Relaxed crystal structures

KNaAl2Te4 (I422), relaxed in r2SCAN+rVV10:
{"group": "I422", "cell": {"a": 8.387, "c": 6.884}, "sites": [["Na", "2a", 0, 0, 0], ["K", "2b", 0, 0, 0.5], ["Al", "4c", 0, 0.5, 0], ["Te", "8j", 0.1693, 0.6693, 0.25]]}

KNaTl2Te4 (I422), relaxed in r2SCAN+rVV10:
{"group": "I422", "cell": {"a": 8.444, "c": 7.343}, "sites": [["Na", "2a", 0, 0, 0], ["K", "2b", 0, 0, 0.5], ["Tl", "4c", 0, 0.5, 0], ["Te", "8j", 0.188, 0.688, 0.25]]}

NaAlSiTe4 (I222), relaxed in r2SCAN+rVV10:
{"group": "I222", "cell": {"a": 8.09, "b": 8.58, "c": 6.576}, "sites": [["Na", "2a", 0, 0, 0], ["Al", "2d", 0, 0.5, 0], ["Si", "2b", 0.5, 0, 0], ["Te", "8k", 0.1761, 0.6609, 0.2611]]}

RbNaAl2Te4 (I422), relaxed in r2SCAN+rVV10:
{"group": "I422", "cell": {"a": 8.527, "c": 6.92}, "sites": [["Na", "2a", 0, 0, 0], ["Rb", "2b", 0, 0, 0.5], ["Al", "4c", 0, 0.5, 0], ["Te", "8j", 0.1661, 0.6661, 0.25]]}

KNaAl2Te4 (I422), relaxed in r2SCAN:
{"group": "I422", "cell": {"a": 8.488, "c": 6.922}, "sites": [["Na", "2a", 0, 0, 0], ["K", "2b", 0, 0, 0.5], ["Al", "4c", 0, 0.5, 0], ["Te", "8j", 0.167, 0.667, 0.25]]}

NaCuZnTe2 (I-4m2), relaxed in r2SCAN+rVV10:
{"group": "I-4m2", "cell": {"a": 4.128, "c": 14.547}, "sites": [["Na", "2a", 0, 0, 0], ["Cu", "2c", 0, 0.5, 0.25], ["Zn", "2d", 0, 0.5, 0.75], ["Te", "4e", 0, 0, 0.3664]]}

NaTlAl2Te4 (I422), relaxed in r2SCAN+rVV10:
{"group": "I422", "cell": {"a": 8.37, "c": 6.818}, "sites": [["Na", "2a", 0, 0, 0], ["Tl", "2b", 0, 0, 0.5], ["Al", "4c", 0, 0.5, 0], ["Te", "8j", 0.1706, 0.6706, 0.25]]}

KNaAl2Te4 (I-4), relaxed in r2SCAN+rVV10:
{"group": "I-4", "cell": {"a": 7.556, "c": 9.483}, "sites": [["Na", "2a", 0, 0, 0], ["K", "2c", 0, 0.5, 0.25], ["Al", "2b", 0, 0, 0.5], ["Al", "2d", 0, 0.5, 0.75], ["Te", "8g", 0.3198, 0.2377, 0.1124]]}
